Relaxed structures from a DFT study of CH3C(CH2)CH3 adsorbed on Si-terminated tetragonal MoSi2(112)

They can include metastable forms and reference structures, such as a clean host or a free molecule. Learned potentials proposed many of the starting structures, and made any amorphous part.

A slab (C4H8Mo24Si60), relaxed in rev-vdW-DF2 with the first 48 atoms held:
96
Lattice="12.8556 0 0 -3.222 9.6417 0 0 0 25" pbc="T T F"
Si 3.178 3.18 6
Si 9.606 3.18 6
Si -0.039 6.394 6
Si 6.389 6.394 6
Si 3.172 9.608 6
Si 9.6 9.608 6
Si 5.609 2.397 6.673
Si 12.036 2.397 6.673
Si 2.392 5.611 6.673
Si 8.82 5.611 6.673
Si -0.825 8.825 6.673
Si 5.603 8.825 6.673
Mo 1.581 1.583 7.321
Mo 8.009 1.583 7.321
Mo 4.793 4.797 7.321
Mo 11.22 4.797 7.321
Mo 1.576 8.011 7.321
Mo 8.004 8.011 7.321
Si 3.982 0.769 7.968
Si 10.41 0.769 7.968
Si 0.765 3.983 7.968
Si 7.193 3.983 7.968
Si 3.977 7.197 7.968
Si 10.404 7.197 7.968
Si 3.196 3.199 8.641
Si 9.624 3.199 8.641
Si -0.02 6.413 8.641
Si 6.407 6.413 8.641
Si 3.191 9.627 8.641
Si 9.619 9.627 8.641
Mo 5.597 2.385 9.289
Mo 12.024 2.385 9.289
Mo 2.38 5.599 9.289
Mo 8.808 5.599 9.289
Mo -0.836 8.813 9.289
Mo 5.591 8.813 9.289
Si 1.57 1.571 9.937
Si 7.997 1.571 9.937
Si 4.781 4.785 9.937
Si 11.209 4.785 9.937
Si 1.564 7.999 9.937
Si 7.992 7.999 9.937
Si 4 0.787 10.609
Si 10.428 0.787 10.609
Si 0.784 4.001 10.609
Si 7.212 4.001 10.609
Si 3.995 7.215 10.609
Si 10.423 7.215 10.609
Mo 3.181 3.189 11.258
Mo 9.614 3.196 11.259
Mo -0.036 6.407 11.262
Mo 6.407 6.399 11.271
Mo 3.203 9.636 11.329
Mo 9.614 9.611 11.26
Si 12.04 2.397 11.844
Si 2.385 5.61 11.849
Si 8.818 5.614 11.849
Si 5.626 2.384 11.851
Si -0.819 8.818 11.856
Si 5.593 8.832 11.889
Si 1.574 1.575 12.715
Si 8.038 1.602 12.663
Si 4.763 4.803 12.702
Si 11.216 4.794 12.714
Si 1.557 8.01 12.728
Si 8.007 8.005 12.72
Mo 10.455 0.798 13.144
Mo 4.007 7.216 13.139
Mo 4.032 0.81 13.176
Mo 0.795 4.022 13.175
Mo 7.229 4.025 13.171
Mo -2.419 7.237 13.179
Si 9.601 3.153 13.85
Si 3.102 3.225 13.852
Si -0.063 6.431 13.865
Si 6.396 6.367 13.858
Si 9.586 9.627 13.857
Si 3.114 9.495 13.99
Si -0.82 2.468 14.316
Si 5.412 2.709 14.288
Si 8.956 5.569 14.332
Si 2.318 5.818 14.327
Si -0.871 9.003 14.344
Si 5.857 8.674 14.433
C 7.091 0.287 15.76
H 7.269 1.372 15.812
C 5.127 9.132 16.175
H 6.237 0.059 16.427
H 9.605 1.266 16.442
H 4.045 7.24 16.417
C 9.309 0.36 16.993
C 4.753 7.876 16.968
H 5.642 7.27 17.204
H 7.004 9.449 17.252
H 8.826 0.675 17.935
H 4.28 8.167 17.923

A slab (C4H8Mo24Si60), relaxed in rev-vdW-DF2 with the first 48 atoms held:
96
Lattice="12.8556 0 0 -3.222 9.6417 0 0 0 25" pbc="T T F"
Si 3.178 3.18 6
Si 9.606 3.18 6
Si -0.039 6.394 6
Si 6.389 6.394 6
Si 3.172 9.608 6
Si 9.6 9.608 6
Si 5.609 2.397 6.673
Si 12.036 2.397 6.673
Si 2.392 5.611 6.673
Si 8.82 5.611 6.673
Si -0.825 8.825 6.673
Si 5.603 8.825 6.673
Mo 1.581 1.583 7.321
Mo 8.009 1.583 7.321
Mo 4.793 4.797 7.321
Mo 11.22 4.797 7.321
Mo 1.576 8.011 7.321
Mo 8.004 8.011 7.321
Si 3.982 0.769 7.968
Si 10.41 0.769 7.968
Si 0.765 3.983 7.968
Si 7.193 3.983 7.968
Si 3.977 7.197 7.968
Si 10.404 7.197 7.968
Si 3.196 3.199 8.641
Si 9.624 3.199 8.641
Si -0.02 6.413 8.641
Si 6.407 6.413 8.641
Si 3.191 9.627 8.641
Si 9.619 9.627 8.641
Mo 5.597 2.385 9.289
Mo 12.024 2.385 9.289
Mo 2.38 5.599 9.289
Mo 8.808 5.599 9.289
Mo -0.836 8.813 9.289
Mo 5.591 8.813 9.289
Si 1.57 1.571 9.937
Si 7.997 1.571 9.937
Si 4.781 4.785 9.937
Si 11.209 4.785 9.937
Si 1.564 7.999 9.937
Si 7.992 7.999 9.937
Si 4 0.787 10.609
Si 10.428 0.787 10.609
Si 0.784 4.001 10.609
Si 7.212 4.001 10.609
Si 3.995 7.215 10.609
Si 10.423 7.215 10.609
Mo 9.628 9.634 11.235
Mo 3.193 3.191 11.251
Mo 9.605 3.182 11.262
Mo -0.027 6.402 11.268
Mo 6.431 6.413 11.314
Mo 3.176 9.629 11.26
Si 5.601 2.4 11.85
Si 5.536 8.883 11.844
Si 12.043 2.4 11.857
Si 8.875 5.538 11.861
Si 2.375 5.614 11.877
Si -0.829 8.831 11.854
Si 4.781 4.776 12.543
Si 8.112 8.109 12.488
Si 1.582 7.984 12.733
Si 8.037 1.55 12.762
Si 1.572 1.573 12.792
Si 11.18 4.795 12.829
Mo 4.01 7.184 13.117
Mo 4.021 0.794 13.17
Mo 10.459 0.78 13.155
Mo 0.798 4.01 13.169
Mo 7.172 4.018 13.206
Mo 10.413 7.243 13.162
Si 3.199 3.142 13.82
Si 9.536 3.199 13.905
Si -0.005 6.344 13.878
Si 3.23 9.45 13.897
Si 9.629 9.637 13.86
Si 8.132 6.239 14.087
Si 6.22 8.138 14.053
Si 5.936 2.128 14.283
Si 11.977 2.531 14.315
Si -0.672 8.74 14.311
Si 2.665 5.471 14.489
Si 5.579 5.682 14.603
C 4.786 5.286 16.326
C 3.237 5.465 16.37
H 3.334 7.653 16.475
H 5.063 4.245 16.559
H 2.826 3.334 16.697
C 2.865 6.81 17.005
H 1.774 6.971 16.997
C 2.578 4.315 17.136
H 1.48 4.413 17.132
H 5.272 5.93 17.082
H 3.203 6.834 18.056
H 2.917 4.309 18.186

A slab (C4H8Mo24Si60), relaxed in rev-vdW-DF2 with the first 48 atoms held:
96
Lattice="12.8556 0 0 -3.222 9.6417 0 0 0 25" pbc="T T F"
Si 3.178 3.18 6
Si 9.606 3.18 6
Si -0.039 6.394 6
Si 6.389 6.394 6
Si 3.172 9.608 6
Si 9.6 9.608 6
Si 5.609 2.397 6.673
Si 12.036 2.397 6.673
Si 2.392 5.611 6.673
Si 8.82 5.611 6.673
Si -0.825 8.825 6.673
Si 5.603 8.825 6.673
Mo 1.581 1.583 7.321
Mo 8.009 1.583 7.321
Mo 4.793 4.797 7.321
Mo 11.22 4.797 7.321
Mo 1.576 8.011 7.321
Mo 8.004 8.011 7.321
Si 3.982 0.769 7.968
Si 10.41 0.769 7.968
Si 0.765 3.983 7.968
Si 7.193 3.983 7.968
Si 3.977 7.197 7.968
Si 10.404 7.197 7.968
Si 3.196 3.199 8.641
Si 9.624 3.199 8.641
Si -0.02 6.413 8.641
Si 6.407 6.413 8.641
Si 3.191 9.627 8.641
Si 9.619 9.627 8.641
Mo 5.597 2.385 9.289
Mo 12.024 2.385 9.289
Mo 2.38 5.599 9.289
Mo 8.808 5.599 9.289
Mo -0.836 8.813 9.289
Mo 5.591 8.813 9.289
Si 1.57 1.571 9.937
Si 7.997 1.571 9.937
Si 4.781 4.785 9.937
Si 11.209 4.785 9.937
Si 1.564 7.999 9.937
Si 7.992 7.999 9.937
Si 4 0.787 10.609
Si 10.428 0.787 10.609
Si 0.784 4.001 10.609
Si 7.212 4.001 10.609
Si 3.995 7.215 10.609
Si 10.423 7.215 10.609
Mo 3.201 9.635 11.234
Mo 3.177 3.181 11.264
Mo 9.621 3.192 11.254
Mo 0.002 6.413 11.314
Mo 6.401 6.401 11.268
Mo 9.605 9.629 11.265
Si 12.025 2.405 11.844
Si -0.892 8.882 11.843
Si 5.617 2.399 11.857
Si 2.448 5.537 11.862
Si 8.803 5.614 11.874
Si 5.599 8.831 11.854
Si 11.209 4.776 12.538
Si 1.689 8.11 12.484
Si 8.008 7.981 12.729
Si 1.619 1.547 12.752
Si 7.998 1.572 12.792
Si 4.752 4.794 12.828
Mo 10.438 7.179 13.118
Mo 4.033 0.778 13.153
Mo 10.448 0.792 13.17
Mo 0.744 4.018 13.207
Mo 7.227 4.011 13.171
Mo 3.986 7.242 13.161
Si 9.623 3.133 13.829
Si 3.104 3.196 13.91
Si 6.422 6.344 13.878
Si 9.65 9.43 13.912
Si 3.201 9.637 13.861
Si -0.202 8.127 14.042
Si 1.701 6.242 14.085
Si -0.461 2.104 14.258
Si 5.539 2.542 14.312
Si 5.757 8.741 14.309
Si 9.09 5.468 14.491
Si -0.86 5.666 14.609
C 9.669 5.499 16.33
C -1.627 5.481 16.428
H 11.326 3.298 16.591
H 9.265 6.42 16.784
H -1.456 7.647 16.758
H 9.239 4.64 16.871
H -0.043 4.127 17.113
C -1.142 4.194 17.103
C -1.132 6.701 17.221
H -0.033 6.718 17.308
H 11.357 4.16 18.147
H -1.55 6.671 18.243
